Relaxed surfaces of Mg2MnGa3 (Cmcm)

Miller indices refer to the conventional cell with roughly a = 5.4 Å, b = 8.7 Å, c = 8.6 Å. A slab's termination, or an adsorbate's site, needn't be the most stable one. Unless it was free, the lattice is the bulk crystal's, which may come from another functional.

A (110) slab (18 Ga, 12 Mg and 6 Mn atoms), relaxed in r2SCAN:
36
Lattice="5.1543 0 0 0 8.5203 0 0 0 26.8699" pbc="T T F"
Ga 2.358 6.39 7.065
Mg 4.86 4.817 7.452
Mg 4.86 7.963 7.452
Ga 0.889 2.13 7.841
Mn 3.555 2.13 8.084
Ga 2.326 0.009 8.751
Ga 2.326 4.251 8.751
Mn 1.128 6.39 9.547
Ga 3.705 6.39 9.632
Mg 5.021 0.572 10.337
Mg 5.021 3.688 10.337
Ga 2.325 2.13 10.423
Ga 5.08 6.39 11.798
Mg 2.447 4.818 11.921
Mg 2.447 7.962 11.921
Ga 3.697 2.13 12.623
Mn 1.162 2.13 12.695
Ga 0 0 13.435
Ga 0 4.26 13.435
Ga 1.457 6.39 14.247
Mn 3.992 6.39 14.175
Mg 2.707 0.558 14.949
Mg 2.707 3.702 14.949
Ga 0.074 2.13 15.072
Ga 2.829 6.39 16.447
Mg 0.133 4.832 16.533
Mg 0.133 7.949 16.533
Ga 1.449 2.13 17.237
Mn 4.026 2.13 17.323
Ga 2.829 4.27 18.119
Ga 2.829 8.511 18.119
Mn 1.6 6.39 18.786
Ga 4.265 6.39 19.029
Mg 0.295 0.557 19.418
Mg 0.295 3.703 19.418
Ga 2.797 2.13 19.804

A (001) slab (24 Ga, 16 Mg and 8 Mn atoms, net moment 0.2 μB), relaxed in r2SCAN with the first 26 atoms held:
48
Lattice="5.1543 0 0 -0.6271 9.2612 0 0 0 31.3605" pbc="T T F"
Mg 2.426 1.515 11.42
Mg 4.69 6.145 11.42
Ga 0 0 11.977
Ga 2.264 4.631 11.977
Mg -0.163 3.116 12.534
Mg 2.101 7.747 12.534
Mn 1.178 0.736 14.107
Ga 3.722 0.815 14.107
Ga 2.367 2.986 14.107
Ga 0.832 5.446 14.107
Mn 3.442 5.366 14.107
Ga 4.631 7.617 14.107
Mg -0.163 3.116 15.68
Mg 2.101 7.747 15.68
Ga 0 0 16.237
Ga 2.264 4.631 16.237
Mg 2.426 1.515 16.795
Mg 4.69 6.145 16.795
Ga -0.103 1.644 18.367
Ga 3.695 3.816 18.367
Mn 1.085 3.895 18.367
Ga 2.16 6.275 18.367
Ga 0.805 8.446 18.367
Mn 3.349 8.526 18.367
Mg 2.426 1.515 19.94
Mg 4.69 6.145 19.94
Mg -0.127 3.125 7.284
Ga 2.409 4.413 7.533
Ga 5.036 0.24 7.589
Mg 2.451 1.487 8.245
Mg 4.657 6.177 8.276
Ga 2.147 6.219 9.656
Ga 0.75 8.464 9.664
Ga 3.654 3.83 9.838
Mn 3.311 8.499 9.812
Ga -0.106 1.615 9.892
Mn 1.054 3.883 9.873
Ga 2.242 4.639 20.503
Ga 4.512 9.236 20.506
Mg 2.104 7.745 20.949
Mg -0.18 3.117 21.246
Mn 1.213 0.744 22.62
Mn 3.457 5.394 22.638
Ga 3.777 0.815 22.713
Ga 2.35 3.057 22.697
Ga 0.881 5.373 22.783
Ga -0.512 7.67 22.786
Mg 2.054 7.716 23.871

A (112) slab (24 Ga, 16 Mg and 8 Mn atoms), relaxed in r2SCAN:
48
Lattice="5.1543 0 0 -0.6271 12.5843 0 0 0 26.5965" pbc="T T F"
Mg 2.588 0.664 7.499
Ga 0.825 10.558 7.543
Mn 3.402 10.619 7.621
Mg -0.348 7.845 8.039
Ga 2.337 3.65 8.187
Ga 2.452 6.158 8.399
Ga 0.075 0.042 8.553
Ga 2.218 8.773 8.906
Mg -0.097 4.722 9.204
Ga 3.811 2.101 9.649
Mn 1.236 1.96 9.721
Mg 2.141 11.79 10.142
Mg -0.416 9.872 10.322
Mn 1.119 7.138 10.618
Ga 3.716 7.08 10.637
Mg 2.466 4.381 11.115
Ga 0.104 0.206 11.273
Ga 2.306 9.122 11.708
Ga 0.059 2.85 11.803
Ga -0.071 5.535 12.19
Mg 2.741 1.4 12.367
Ga 0.825 11.154 12.724
Mn 3.441 11.135 12.797
Mg -0.172 8.43 13.174
Mg 2.437 6.515 13.421
Mn 3.976 3.811 13.799
Ga 1.438 3.792 13.874
Mg 0.148 0.962 14.232
Ga 2.337 9.41 14.406
Ga 2.202 12.096 14.796
Ga -0.041 5.824 14.888
Ga 2.786 2.156 15.325
Mg -0.202 10.566 15.482
Mn 1.148 7.807 15.978
Ga 3.705 7.864 15.958
Mg 2.68 5.073 16.275
Mg 0.122 3.156 16.456
Mn 1.653 0.401 16.878
Ga 4.232 0.259 16.95
Mg 2.36 10.221 17.395
Ga 0.047 6.172 17.691
Ga 2.814 2.319 18.045
Ga -0.188 8.789 18.189
Ga -0.074 11.294 18.411
Mg 2.614 7.097 18.556
Mn 4.014 4.328 18.977
Mg 0.301 1.698 19.098
Ga 1.437 4.388 19.055

A (111) slab (36 Ga, 24 Mg and 12 Mn atoms), relaxed in r2SCAN:
72
Lattice="9.958 0 0 -2.3433 10.0387 0 0 0 26.5257" pbc="T T F"
Ga 3.71 8.975 7.431
Ga 1.337 8.393 7.573
Ga 2.958 3.443 7.673
Mg -0.327 2.538 7.91
Mg -1.432 7.558 7.862
Mg 4.512 1.143 8.221
Mg 3.31 6.152 8.27
Ga 5.786 8.052 8.596
Ga 6.83 3.063 8.657
Mn 7.51 0.581 8.767
Mn 6.373 5.581 8.806
Ga 8.792 4.911 9.123
Ga 7.603 9.954 9.115
Ga 1.963 1.823 9.405
Ga 0.73 6.812 9.532
Mn 1.291 4.287 9.567
Mn 0.076 9.316 9.623
Mg 4.257 3.735 10.181
Mg 2.992 8.744 10.229
Ga 6.227 1.572 10.78
Ga 5.049 6.615 10.751
Mg 9.152 2.25 10.871
Mg 8.004 7.269 10.865
Ga 3.622 0.811 11.277
Ga 2.458 5.8 11.284
Ga 1.011 0.145 11.631
Ga -0.13 5.118 11.633
Mg 5.704 9.399 11.65
Mg 6.897 4.387 11.652
Mg 1.902 2.918 12.29
Mg 0.73 7.926 12.325
Mn 4.851 2.353 12.887
Ga 4.261 4.818 12.922
Mn 3.697 7.375 12.86
Ga 3.08 9.839 12.945
Ga 7.288 1.699 13.26
Ga 6.12 6.723 13.264
Ga -0.811 3.604 13.602
Mn -1.401 6.069 13.637
Ga -1.973 8.621 13.579
Mn 9.712 1.047 13.663
Mg 2.72 0.496 14.198
Mg 1.548 5.503 14.234
Ga 3.58 3.304 14.891
Mg 6.512 4.035 14.872
Ga 2.439 8.277 14.893
Mg 5.361 9.062 14.874
Ga 0.992 2.622 15.239
Ga -0.171 7.612 15.246
Mg 5.404 1.153 15.659
Mg 4.257 6.172 15.653
Ga 7.181 6.85 15.743
Ga 8.359 1.808 15.772
Mg -0.807 4.687 16.342
Mg -1.885 9.717 16.295
Mn 1.031 9.144 16.901
Ga 2.72 1.61 16.992
Mn 2.16 4.135 16.956
Ga 1.487 6.599 17.118
Ga 4.616 3.51 17.401
Ga 3.462 8.506 17.408
Mn 7.035 2.841 17.717
Mn 5.899 7.84 17.756
Ga 7.623 0.37 17.926
Ga 6.577 5.359 17.866
Mg 0.14 2.27 18.255
Mg -1.062 7.279 18.303
Mg 3.777 5.884 18.614
Mg 4.882 0.863 18.661
Ga 2.113 0.029 18.95
Ga 0.492 4.979 18.85
Ga 7.354 9.485 19.092
